Relaxed structures: Pm-3m KMgF3(100) on Pm-3m BaSnO3(100)

5 cells of KMgF3(100) on 5 of BaSnO3(100), with [01-2] along [012]; the film is strained by +4.4% and +4.4% in the plane and −2.1% along its normal. The learned potential PET-MAD placed the film on the substrate, for up to three pairs of terminations. DFT then relaxed up to 6 Å on each side of the interface, with the rest of the substrate held and the rest of the film rigid, and the same atoms of each slab alone.

The interface (25 Ba, 75 F, 25 K, 25 Mg, 75 O and 25 Sn atoms), relaxed in r2SCAN+rVV10:
250
Lattice="4.1233 8.2465 0 -8.2465 4.1233 0 0 0 51.84" pbc="T T F"
O -2.065 2.06 6.715
O -6.188 6.183 6.715
O -2.065 6.183 6.715
O 2.059 6.183 6.715
O -2.065 10.307 6.715
Ba -8.245 4.122 6.839
Ba -4.122 4.122 6.839
Ba 0.001 4.122 6.839
Ba -4.122 8.245 6.839
Ba 0.001 8.245 6.839
Sn -2.063 2.059 8.754
O 0 2.06 8.775
O -6.184 4.122 8.776
O -2.061 4.122 8.776
Sn -6.186 6.183 8.754
O -4.123 6.183 8.775
Sn -2.063 6.183 8.754
O 0 6.183 8.775
Sn 2.061 6.183 8.754
O -6.184 8.245 8.776
O -2.061 8.245 8.776
O 2.062 8.245 8.776
O -4.123 10.307 8.775
Sn -2.063 10.306 8.754
O 0 10.307 8.775
O -2.063 2.062 10.825
O -6.186 6.185 10.825
O -2.063 6.185 10.825
O 2.061 6.185 10.825
O -2.063 10.309 10.825
Ba -4.126 4.12 10.854
Ba -0.003 4.12 10.854
Ba -4.126 8.244 10.854
Ba -0.002 8.244 10.854
Ba 4.121 8.244 10.854
O -4.123 2.062 12.888
Sn -2.062 2.062 12.888
O 0 2.062 12.888
O -6.185 4.123 12.888
O -2.062 4.123 12.888
O 2.062 4.123 12.888
Sn -6.185 6.185 12.888
O -4.123 6.185 12.888
Sn -2.062 6.185 12.888
O 0 6.185 12.888
Sn 2.062 6.185 12.888
O -2.062 8.247 12.888
O 2.062 8.246 12.888
O -4.123 10.308 12.888
Sn -2.062 10.308 12.888
Ba 0 0 14.95
O -2.062 2.062 14.95
Ba -4.123 4.123 14.95
Ba 0 4.123 14.95
O -6.185 6.185 14.95
O -2.062 6.185 14.95
O 2.062 6.185 14.95
Ba -4.123 8.246 14.95
Ba 0 8.246 14.95
O -2.062 10.308 14.95
O -4.123 2.062 17.011
Sn -2.062 2.062 17.011
O 0 2.062 17.011
O -6.185 4.123 17.011
O -2.062 4.123 17.011
O 2.062 4.123 17.011
Sn -6.185 6.185 17.011
O -4.123 6.185 17.011
Sn -2.062 6.185 17.011
O 0 6.185 17.011
Sn 2.062 6.185 17.011
O -2.062 8.247 17.011
O 2.062 8.246 17.011
O -4.123 10.308 17.011
Sn -2.062 10.308 17.011
Ba 0 0 19.073
O -2.062 2.062 19.073
Ba -4.123 4.123 19.073
Ba 0 4.123 19.073
O -6.185 6.185 19.073
O -2.062 6.185 19.073
O 2.062 6.185 19.073
Ba -4.123 8.246 19.073
Ba 0 8.246 19.073
O -2.062 10.308 19.073
Sn -2.059 2.073 21.122
O 0.008 2.071 21.103
O -6.168 4.115 21.133
O -2.068 4.139 21.118
O 2.063 4.128 21.14
Sn -6.176 6.188 21.125
O -4.106 6.207 21.147
Sn -2.057 6.184 21.143
O -0.01 6.163 21.144
Sn 2.055 6.187 21.122
O -2.041 8.228 21.127
O 2.048 8.256 21.125
O -4.131 10.3 21.104
Sn -2.065 10.295 21.131
O -4.124 2.062 21.172
Ba -8.238 4.126 23.138
O -1.973 2.165 23.163
Ba -4.119 4.137 23.217
Ba 0.016 4.117 23.219
O -6.137 6.191 23.164
O 2.003 6.221 23.168
Ba -4.126 8.233 23.232
Ba -0.01 8.248 23.237
O -2.159 10.181 23.174
O -2.046 6.178 23.303
O -6.131 4.14 25.01
O -6.186 8.233 25
O 0.001 10.306 24.953
O -0.009 1.801 25.243
Sn -2.102 2.048 25.183
Sn 2.084 6.149 25.192
Sn -6.216 6.169 25.214
O 2.123 8.247 25.178
Sn -2.047 10.377 25.208
O -4.134 10.576 25.26
Sn -2.055 6.197 25.361
O 0.027 5.958 25.544
O -4.116 6.439 25.521
O -1.827 8.279 25.524
O -2.251 4.098 25.56
Mg 3.691 8.268 26.684
F -1.647 1.8 27.232
F -6.276 5.802 27.233
F 2.257 6.681 27.238
F -2.384 10.495 27.227
Mg -2.614 3.54 27.727
Mg 0.625 5.595 27.74
Mg -4.652 6.831 27.702
Mg -1.396 8.853 27.71
F -4.062 2.088 27.783
F -6.125 8.308 27.783
F -0.897 4.485 27.979
F -3.642 5.13 27.954
F -0.356 7.288 27.973
F -3.103 7.888 27.977
F 4.078 8.259 28.61
K 0.485 2.772 29.44
K -5.478 3.749 29.365
K 1.317 8.702 29.545
K -4.493 9.62 29.456
F -2.467 3.215 29.643
F 0.963 5.76 29.648
F -4.994 6.66 29.628
F -1.543 9.191 29.637
K -2.018 6.204 29.778
F -1.159 1.608 31.476
Mg -2.458 3.314 31.549
F -6.616 5.343 31.457
Mg -4.913 6.641 31.541
F 2.576 7.062 31.48
Mg -1.585 9.11 31.546
F -2.879 10.804 31.46
F -4.074 2.076 31.634
Mg -8.207 4.143 31.598
F -0.79 4.533 31.573
F -3.69 4.98 31.569
Mg 0.877 5.761 31.553
F -0.344 7.437 31.57
F -3.248 7.885 31.564
F -6.142 8.262 31.626
K 0.456 2.908 33.495
F -2.43 3.32 33.495
K -5.317 3.732 33.495
F -8.203 4.144 33.495
F 0.868 5.794 33.495
K -2.018 6.206 33.495
F -4.904 6.619 33.495
K 1.281 8.68 33.495
F -1.606 9.092 33.495
K -4.492 9.505 33.495
F -1.193 1.671 35.429
F -4.08 2.083 35.429
Mg -2.43 3.32 35.429
Mg -8.203 4.144 35.429
F -0.781 4.557 35.429
F -3.667 4.969 35.429
F -6.554 5.381 35.429
Mg 0.868 5.794 35.429
Mg -4.904 6.619 35.429
F 2.518 7.031 35.429
F -0.369 7.443 35.429
F -3.255 7.856 35.429
F -6.141 8.268 35.429
Mg -1.606 9.092 35.429
F -2.842 10.742 35.429
K 0.456 2.908 37.364
F -2.43 3.32 37.364
K -5.317 3.732 37.364
F -8.203 4.144 37.364
F 0.868 5.794 37.364
K -2.018 6.206 37.364
F -4.904 6.619 37.364
K 1.281 8.68 37.364
F -1.606 9.092 37.364
K -4.492 9.505 37.364
F -1.193 1.671 39.298
F -4.08 2.083 39.298
Mg -2.43 3.32 39.298
Mg -8.203 4.144 39.298
F -0.781 4.557 39.298
F -3.667 4.969 39.298
F -6.554 5.381 39.298
Mg 0.868 5.794 39.298
Mg -4.904 6.619 39.298
F 2.518 7.031 39.298
F -0.369 7.443 39.298
F -3.255 7.856 39.298
F -6.141 8.268 39.298
Mg -1.606 9.092 39.298
F -2.842 10.742 39.298
K 0.455 2.905 41.218
F -2.431 3.321 41.242
K -5.318 3.73 41.218
F -8.204 4.146 41.242
F 0.868 5.795 41.242
K -2.019 6.204 41.218
F -4.905 6.62 41.242
K 1.279 8.678 41.218
F -1.606 9.094 41.242
K -4.493 9.503 41.218
F -1.192 1.673 43.173
F -4.077 2.083 43.171
Mg -2.431 3.321 43.197
Mg -8.203 4.146 43.197
F -0.778 4.557 43.171
F -3.666 4.971 43.173
F -6.551 5.382 43.171
Mg 0.868 5.795 43.197
Mg -4.905 6.62 43.197
F 2.52 7.031 43.171
F -0.368 7.445 43.173
F -3.252 7.856 43.171
F -6.14 8.27 43.173
Mg -1.606 9.094 43.197
F -2.842 10.744 43.173
K 0.46 2.91 45
K -5.313 3.735 45
K -2.014 6.209 45
K 1.284 8.683 45
K -4.488 9.507 45
F -2.433 3.323 45.132
F -8.206 4.148 45.132
F 0.866 5.797 45.132
F -4.907 6.622 45.132
F -1.608 9.096 45.132

The strained slab of Pm-3m KMgF3(100) alone (75 F, 25 K and 25 Mg atoms), relaxed in r2SCAN+rVV10:
125
Lattice="4.1233 8.2465 0 -8.2465 4.1233 0 0 0 30.72" pbc="T T F"
F -1.19 1.671 6.598
F -4.076 2.084 6.6
F -0.777 4.558 6.6
F -3.664 4.97 6.598
F -6.55 5.383 6.6
F 2.522 7.032 6.6
F -0.366 7.444 6.598
F -3.251 7.857 6.6
F -6.138 8.269 6.598
F -2.84 10.743 6.598
Mg -2.426 3.321 6.699
Mg -8.198 4.146 6.699
Mg 0.873 5.795 6.699
Mg -4.9 6.62 6.699
Mg -1.601 9.093 6.699
K 0.461 2.91 8.533
K -5.311 3.735 8.533
K -2.013 6.209 8.533
K 1.286 8.683 8.533
K -4.486 9.507 8.533
F -2.426 3.321 8.605
F -8.199 4.145 8.605
F 0.872 5.795 8.605
F -4.9 6.619 8.605
F -1.602 9.093 8.605
F -1.19 1.67 10.537
F -4.075 2.083 10.538
Mg -2.425 3.32 10.548
Mg -8.198 4.145 10.548
F -0.776 4.557 10.538
F -3.664 4.969 10.537
F -6.549 5.382 10.538
Mg 0.873 5.794 10.548
Mg -4.899 6.619 10.548
F 2.523 7.031 10.538
F -0.365 7.443 10.537
F -3.25 7.856 10.538
F -6.138 8.267 10.537
Mg -1.601 9.092 10.548
F -2.839 10.741 10.537
K 0.461 2.908 12.486
F -2.425 3.321 12.486
K -5.311 3.733 12.486
F -8.198 4.145 12.486
F 0.874 5.795 12.486
K -2.013 6.207 12.486
F -4.899 6.619 12.486
K 1.286 8.681 12.486
F -1.601 9.093 12.486
K -4.487 9.505 12.486
F -1.188 1.671 14.42
F -4.074 2.084 14.42
Mg -2.425 3.321 14.42
Mg -8.198 4.145 14.42
F -0.776 4.558 14.42
F -3.662 4.97 14.42
F -6.548 5.382 14.42
Mg 0.874 5.795 14.42
Mg -4.899 6.619 14.42
F 2.523 7.032 14.42
F -0.363 7.444 14.42
F -3.25 7.856 14.42
F -6.136 8.268 14.42
Mg -1.601 9.093 14.42
F -2.837 10.742 14.42
K 0.461 2.908 16.354
F -2.425 3.321 16.354
K -5.311 3.733 16.354
F -8.198 4.145 16.354
F 0.874 5.795 16.354
K -2.013 6.207 16.354
F -4.899 6.619 16.354
K 1.286 8.681 16.354
F -1.601 9.093 16.354
K -4.487 9.505 16.354
F -1.188 1.671 18.288
F -4.074 2.084 18.288
Mg -2.425 3.321 18.288
Mg -8.198 4.145 18.288
F -0.776 4.558 18.288
F -3.662 4.97 18.288
F -6.548 5.382 18.288
Mg 0.874 5.795 18.288
Mg -4.899 6.619 18.288
F 2.523 7.032 18.288
F -0.363 7.444 18.288
F -3.25 7.856 18.288
F -6.136 8.268 18.288
Mg -1.601 9.093 18.288
F -2.837 10.742 18.288
K 0.46 2.906 20.209
F -2.426 3.322 20.233
K -5.313 3.731 20.209
F -8.198 4.147 20.233
F 0.873 5.796 20.233
K -2.014 6.205 20.209
F -4.9 6.62 20.233
K 1.285 8.679 20.209
F -1.601 9.095 20.233
K -4.488 9.503 20.209
F -1.187 1.673 22.163
F -4.072 2.084 22.161
Mg -2.426 3.322 22.188
Mg -8.198 4.146 22.188
F -0.773 4.558 22.161
F -3.661 4.972 22.163
F -6.546 5.383 22.161
Mg 0.873 5.796 22.188
Mg -4.899 6.62 22.188
F 2.525 7.032 22.161
F -0.363 7.446 22.163
F -3.247 7.857 22.161
F -6.135 8.271 22.163
Mg -1.601 9.094 22.188
F -2.836 10.745 22.163
K 0.465 2.911 23.991
K -5.308 3.736 23.991
K -2.009 6.21 23.991
K 1.29 8.684 23.991
K -4.483 9.508 23.991
F -2.428 3.324 24.122
F -8.2 4.148 24.122
F 0.871 5.798 24.122
F -4.902 6.622 24.122
F -1.603 9.096 24.122

The interface (25 Ba, 75 F, 25 K, 25 Mg, 75 O and 25 Sn atoms), relaxed in r2SCAN+rVV10:
250
Lattice="4.1233 8.2465 0 -8.2465 4.1233 0 0 0 51.84" pbc="T T F"
O -0.001 2.059 6.737
O -6.182 4.122 6.737
O -2.059 4.122 6.737
O -4.124 6.182 6.737
O -0.001 6.182 6.737
O -6.182 8.245 6.737
O -2.059 8.245 6.737
O 2.064 8.245 6.737
O -4.124 10.306 6.737
O -0.001 10.306 6.737
Sn -2.063 2.06 6.755
Sn -6.187 6.184 6.755
Sn -2.063 6.184 6.755
Sn 2.06 6.184 6.755
Sn -2.063 10.307 6.755
Ba -4.125 4.12 8.728
Ba -0.002 4.12 8.728
Ba -4.125 8.243 8.728
Ba -0.002 8.243 8.728
Ba 4.122 8.243 8.728
O -2.062 2.061 8.781
O -6.185 6.184 8.781
O -2.062 6.184 8.781
O 2.062 6.184 8.781
O -2.062 10.307 8.781
O -4.123 2.061 10.837
Sn -2.061 2.06 10.843
O 0.001 2.061 10.837
O -6.183 4.122 10.838
O -2.059 4.122 10.838
Sn -6.184 6.183 10.843
O -4.123 6.184 10.837
Sn -2.061 6.183 10.843
O 0.001 6.184 10.837
Sn 2.062 6.183 10.843
O -6.183 8.245 10.838
O -2.059 8.245 10.838
O 2.064 8.245 10.838
O -4.122 10.308 10.837
Sn -2.061 10.306 10.843
Ba 0 0 12.898
O -2.062 2.062 12.898
Ba -4.123 4.123 12.898
Ba 0 4.123 12.898
O -6.185 6.185 12.898
O -2.062 6.185 12.898
O 2.062 6.185 12.898
Ba -4.123 8.246 12.898
Ba 0 8.246 12.898
O -2.062 10.308 12.898
O -4.123 2.062 14.96
Sn -2.062 2.062 14.96
O 0 2.062 14.96
O -6.185 4.123 14.96
O -2.062 4.123 14.96
O 2.062 4.123 14.96
Sn -6.185 6.185 14.96
O -4.123 6.185 14.96
Sn -2.062 6.185 14.96
O 0 6.185 14.96
Sn 2.062 6.185 14.96
O -2.062 8.247 14.96
O 2.062 8.246 14.96
O -4.123 10.308 14.96
Sn -2.062 10.308 14.96
Ba 0 0 17.021
O -2.062 2.062 17.021
Ba -4.123 4.123 17.021
Ba 0 4.123 17.021
O -6.185 6.185 17.021
O -2.062 6.185 17.021
O 2.062 6.185 17.021
Ba -4.123 8.246 17.021
Ba 0 8.246 17.021
O -2.062 10.308 17.021
O -4.123 2.062 19.083
Sn -2.062 2.062 19.083
O 0 2.062 19.083
O -6.185 4.123 19.083
O -2.062 4.123 19.083
O 2.062 4.123 19.083
Sn -6.185 6.185 19.083
O -4.123 6.185 19.083
Sn -2.062 6.185 19.083
O 0 6.185 19.083
Sn 2.062 6.185 19.083
O -2.062 8.247 19.083
O 2.062 8.246 19.083
O -4.123 10.308 19.083
Sn -2.062 10.308 19.083
Ba -0.004 0.007 21.127
O -2.03 2.073 21.148
Ba -4.118 4.127 21.127
Ba 0 4.122 21.117
O -6.196 6.216 21.149
O -2.05 6.154 21.147
O 2.031 6.173 21.148
Ba -4.131 8.242 21.126
Ba 0.005 8.24 21.126
O -2.061 10.31 21.123
O -4.109 2.078 23.123
O -6.2 4.138 23.125
O -2.045 8.233 23.119
O -4.137 10.293 23.121
Sn -2.074 2.053 23.23
O -0.011 2.079 23.246
O -2.043 4.134 23.245
O 2.045 4.112 23.247
Sn -6.177 6.173 23.233
O -4.124 6.185 23.198
Sn -2.07 6.198 23.227
O 0.012 6.167 23.245
Sn 2.074 6.193 23.23
O 2.062 8.247 23.198
Sn -2.062 10.309 23.166
Ba -0.003 4.125 25.042
Ba -4.16 4.065 25.161
Ba -4.083 8.303 25.16
Ba -0.059 8.288 25.161
O -2.062 10.306 25.151
Ba -4.067 12.331 25.16
O -2.158 2.081 25.299
O -6.205 6.089 25.304
O 2.162 6.165 25.298
O -2.042 6.285 25.293
Mg -2.384 1.922 27.313
Mg -6.043 5.855 27.321
F -4.121 6.185 27.324
Mg 2.376 6.325 27.311
Mg -2.199 6.489 27.301
F 2.054 8.245 27.322
F -4.005 2.884 27.431
F -7.019 4.24 27.434
F -1.238 8.11 27.434
F -4.256 9.472 27.435
F -1.775 4.602 27.507
F 0.495 5.878 27.533
F -0.502 2.342 27.559
F 1.761 3.606 27.58
Mg -0.007 4.112 28.026
K -2.059 10.301 28.598
F -2.876 1.674 29.446
F -5.799 5.37 29.439
F 2.862 6.561 29.443
F -2.442 6.984 29.452
K -0.344 0.938 29.676
K -3.13 4.443 29.69
K 0.314 7.256 29.687
K -5.039 7.91 29.655
F -0.14 4.211 29.789
F -4.575 3.307 31.432
F -0.824 8.69 31.434
F -3.683 9.06 31.441
F -3.315 11.919 31.437
Mg -3.279 1.676 31.468
Mg -5.812 4.975 31.462
F -4.134 6.184 31.546
Mg 3.259 6.555 31.469
Mg -2.446 7.389 31.477
F 2.049 8.234 31.545
F 1.181 2.447 31.56
F -1.687 2.909 31.605
Mg -0.012 4.118 31.618
F 1.669 5.308 31.58
F -1.215 5.808 31.632
K -0.424 1.234 33.458
F -0.012 4.121 33.458
K -2.898 4.533 33.458
F -5.784 4.945 33.458
F 3.287 6.595 33.458
K 0.401 7.007 33.458
F -2.485 7.419 33.458
K -5.372 7.832 33.458
F 0.813 9.893 33.458
K -2.073 10.306 33.458
F 1.226 2.471 35.392
F -1.661 2.884 35.392
F -4.547 3.296 35.392
Mg -0.012 4.121 35.392
Mg -5.784 4.945 35.392
F 1.638 5.358 35.392
F -1.248 5.77 35.392
F -4.135 6.182 35.392
Mg 3.287 6.595 35.392
Mg -2.485 7.419 35.392
F 2.05 8.244 35.392
F -0.836 8.656 35.392
F -3.722 9.069 35.392
Mg 0.813 9.893 35.392
F -3.31 11.955 35.392
K -0.424 1.234 37.326
F -0.012 4.121 37.326
K -2.898 4.533 37.326
F -5.784 4.945 37.326
F 3.287 6.595 37.326
K 0.401 7.007 37.326
F -2.485 7.419 37.326
K -5.372 7.832 37.326
F 0.813 9.893 37.326
K -2.073 10.306 37.326
F 1.226 2.471 39.26
F -1.661 2.884 39.26
F -4.547 3.296 39.26
Mg -0.012 4.121 39.26
Mg -5.784 4.945 39.26
F 1.638 5.358 39.26
F -1.248 5.77 39.26
F -4.135 6.182 39.26
Mg 3.287 6.595 39.26
Mg -2.485 7.419 39.26
F 2.05 8.244 39.26
F -0.836 8.656 39.26
F -3.722 9.069 39.26
Mg 0.813 9.893 39.26
F -3.31 11.955 39.26
K -0.425 1.232 41.181
F -0.012 4.122 41.205
K -2.899 4.531 41.181
F -5.785 4.947 41.205
F 3.286 6.596 41.205
K 0.4 7.005 41.181
F -2.486 7.421 41.205
K -5.373 7.83 41.181
F 0.813 9.895 41.205
K -2.074 10.303 41.181
F 1.226 2.474 43.135
F -1.658 2.884 43.133
F -4.546 3.298 43.135
F 1.64 5.358 43.133
F -1.247 5.772 43.135
F -4.132 6.183 43.133
F 2.051 8.246 43.135
F -0.834 8.657 43.133
F -3.721 9.071 43.135
F -3.308 11.955 43.133
Mg -0.012 4.122 43.16
Mg -5.785 4.946 43.16
Mg 3.287 6.596 43.16
Mg -2.486 7.42 43.16
Mg 0.813 9.894 43.16
K -0.42 1.237 44.963
K -2.894 4.536 44.963
K 0.405 7.01 44.963
K -5.368 7.834 44.963
K -2.069 10.308 44.963
F -0.014 4.124 45.094
F -5.787 4.949 45.094
F 3.284 6.598 45.094
F -2.488 7.423 45.094
F 0.81 9.896 45.094

The interface (25 Ba, 75 F, 25 K, 25 Mg, 75 O and 25 Sn atoms), relaxed in r2SCAN+rVV10:
250
Lattice="4.1233 8.2465 0 -8.2465 4.1233 0 0 0 51.84" pbc="T T F"
O -2.065 2.06 6.606
O -6.188 6.183 6.606
O -2.065 6.183 6.606
O 2.059 6.183 6.606
O -2.065 10.307 6.606
Ba -8.245 4.122 6.731
Ba -4.122 4.122 6.731
Ba 0.001 4.122 6.731
Ba -4.122 8.245 6.731
Ba 0.001 8.245 6.731
Sn -2.063 2.059 8.645
Sn -6.186 6.183 8.645
Sn -2.063 6.183 8.645
Sn 2.061 6.183 8.645
Sn -2.063 10.306 8.645
O 0 2.06 8.667
O -6.184 4.122 8.667
O -2.061 4.122 8.667
O -4.123 6.183 8.667
O 0 6.183 8.667
O -6.184 8.245 8.667
O -2.061 8.245 8.667
O 2.062 8.245 8.667
O -4.123 10.307 8.667
O 0 10.307 8.667
O -2.063 2.062 10.716
Ba -4.126 4.12 10.745
Ba -0.003 4.12 10.745
O -6.186 6.185 10.716
O -2.063 6.185 10.716
O 2.061 6.185 10.716
Ba -4.126 8.244 10.745
Ba -0.002 8.244 10.745
Ba 4.121 8.244 10.745
O -2.063 10.309 10.716
O -4.123 2.062 12.779
Sn -2.062 2.062 12.779
O 0 2.062 12.779
O -6.185 4.123 12.779
O -2.062 4.123 12.779
O 2.062 4.123 12.779
Sn -6.185 6.185 12.779
O -4.123 6.185 12.779
Sn -2.062 6.185 12.779
O 0 6.185 12.779
Sn 2.062 6.185 12.779
O -2.062 8.247 12.779
O 2.062 8.246 12.779
O -4.123 10.308 12.779
Sn -2.062 10.308 12.779
Ba 0 0 14.841
O -2.062 2.062 14.841
Ba -4.123 4.123 14.841
Ba 0 4.123 14.841
O -6.185 6.185 14.841
O -2.062 6.185 14.841
O 2.062 6.185 14.841
Ba -4.123 8.246 14.841
Ba 0 8.246 14.841
O -2.062 10.308 14.841
O -4.123 2.062 16.903
Sn -2.062 2.062 16.903
O 0 2.062 16.903
O -6.185 4.123 16.903
O -2.062 4.123 16.903
O 2.062 4.123 16.903
Sn -6.185 6.185 16.903
O -4.123 6.185 16.903
Sn -2.062 6.185 16.903
O 0 6.185 16.903
Sn 2.062 6.185 16.903
O -2.062 8.247 16.903
O 2.062 8.246 16.903
O -4.123 10.308 16.903
Sn -2.062 10.308 16.903
Ba 0 0 18.964
O -2.062 2.062 18.964
Ba -4.123 4.123 18.964
Ba 0 4.123 18.964
O -6.185 6.185 18.964
O -2.062 6.185 18.964
O 2.062 6.185 18.964
Ba -4.123 8.246 18.964
Ba 0 8.246 18.964
O -2.062 10.308 18.964
Sn -2.063 2.054 21.041
O -0.004 2.059 21.028
O -6.179 4.113 21
O -2.073 4.114 21.044
O 2.062 4.124 21.029
Sn -6.176 6.179 20.993
O -4.113 6.193 21.004
Sn -2.061 6.186 21.015
O -0.01 6.178 21.005
Sn 2.052 6.19 21.003
O -2.051 8.258 21.044
O 2.059 8.253 21.009
O -4.12 10.312 21.035
Sn -2.059 10.316 21.041
O 0.001 10.307 21.068
O -6.171 6.094 23.002
O 2.042 6.266 23.028
Ba -0.044 4.106 23.079
O -2.055 6.188 23.072
Ba 4.118 8.241 23.133
Ba -4.078 8.275 23.082
O -2.067 2.038 23.157
Ba -4.11 4.069 23.172
Ba -0.007 8.298 23.191
O -2.057 10.334 23.161
O 2.058 4.117 24.858
Sn 2.041 6.141 25.006
Sn -6.167 6.217 24.964
O 0.052 2.094 25.112
O -0.002 6.097 25.122
Sn -2.072 6.184 25.077
O -4.131 6.271 25.079
O -4.169 10.27 25.145
Sn -2.007 2.034 25.246
O -2.03 4.132 25.186
O -6.181 4.179 25.208
O -2.094 8.241 25.194
O 2.076 8.197 25.212
O -4.117 2.068 25.266
Sn -2.102 10.349 25.251
F -1.577 1.912 27.432
F -2.465 10.562 27.438
K -0.568 4.644 27.63
K -3.456 7.953 27.629
F 2.124 4.378 27.741
F -3.547 5.206 27.79
F -0.346 7.457 27.82
K -6.343 5.351 27.918
K 2.379 7.253 27.904
K -4.073 2.147 27.953
F -8.163 4.241 29.436
F 0.465 2.952 29.547
Mg -1.19 1.812 29.601
Mg 2.13 4.267 29.645
F -4.437 9.654 29.616
Mg -2.791 10.782 29.611
F -2.376 3.42 29.708
F -5.309 3.794 29.656
Mg -3.564 5.101 29.672
F -4.902 6.733 29.708
Mg -0.395 7.51 29.693
F 1.345 8.813 29.703
F -1.596 9.19 29.741
F 0.905 5.888 29.773
F -1.987 6.309 29.836
F -1.097 1.745 31.572
K -4.049 2.184 31.625
K -0.737 4.652 31.615
F -3.68 5.036 31.611
K -6.518 5.477 31.612
K 2.545 7.143 31.617
F -0.307 7.584 31.625
K -3.239 7.959 31.612
F -6.115 8.352 31.596
F -2.857 10.89 31.577
Mg -1.162 1.773 33.542
F 0.487 3.01 33.542
F -2.399 3.422 33.542
F -5.286 3.835 33.542
F -8.172 4.247 33.542
Mg -3.636 5.072 33.542
F 0.899 5.896 33.542
F -1.987 6.308 33.542
F -4.873 6.721 33.542
Mg -0.338 7.545 33.542
Mg -6.11 8.37 33.542
F 1.312 8.782 33.542
F -1.575 9.195 33.542
F -4.461 9.607 33.542
Mg -2.812 10.844 33.542
F -1.162 1.773 35.476
K -4.048 2.185 35.476
K -0.75 4.659 35.476
F -3.636 5.072 35.476
K -6.522 5.484 35.476
K 2.549 7.133 35.476
F -0.338 7.545 35.476
K -3.224 7.958 35.476
F -6.11 8.37 35.476
F -2.812 10.844 35.476
Mg -1.162 1.773 37.41
F 0.487 3.01 37.41
F -2.399 3.422 37.41
F -5.286 3.835 37.41
F -8.172 4.247 37.41
Mg -3.636 5.072 37.41
F 0.899 5.896 37.41
F -1.987 6.308 37.41
F -4.873 6.721 37.41
Mg -0.338 7.545 37.41
Mg -6.11 8.37 37.41
F 1.312 8.782 37.41
F -1.575 9.195 37.41
F -4.461 9.607 37.41
Mg -2.812 10.844 37.41
F -1.162 1.773 39.344
K -4.048 2.185 39.344
K -0.75 4.659 39.344
F -3.636 5.072 39.344
K -6.522 5.484 39.344
K 2.549 7.133 39.344
F -0.338 7.545 39.344
K -3.224 7.958 39.344
F -6.11 8.37 39.344
F -2.812 10.844 39.344
Mg -1.162 1.772 41.282
F 0.485 3.009 41.292
F -2.401 3.42 41.293
F -5.288 3.834 41.292
F -8.174 4.244 41.293
Mg -3.636 5.071 41.282
F 0.898 5.894 41.293
F -1.989 6.308 41.292
F -4.875 6.718 41.293
Mg -0.338 7.545 41.282
Mg -6.11 8.37 41.282
F 1.309 8.782 41.292
F -1.576 9.192 41.293
F -4.463 9.606 41.292
Mg -2.812 10.844 41.282
F -1.164 1.773 43.226
F -3.638 5.071 43.226
F -0.339 7.545 43.226
F -6.112 8.37 43.226
F -2.813 10.844 43.226
K -4.051 2.186 43.296
K -0.752 4.66 43.296
K -6.525 5.484 43.296
K 2.546 7.134 43.296
K -3.226 7.958 43.296
Mg -1.163 1.773 45.132
Mg -3.637 5.072 45.132
Mg -0.338 7.546 45.132
Mg -6.111 8.37 45.132
Mg -2.812 10.844 45.132
F 0.485 3.011 45.23
F -2.403 3.42 45.232
F -5.287 3.836 45.23
F -8.176 4.245 45.232
F 0.895 5.894 45.232
F -1.989 6.31 45.23
F -4.877 6.719 45.232
F 1.31 8.784 45.23
F -1.579 9.193 45.232
F -4.463 9.608 45.23
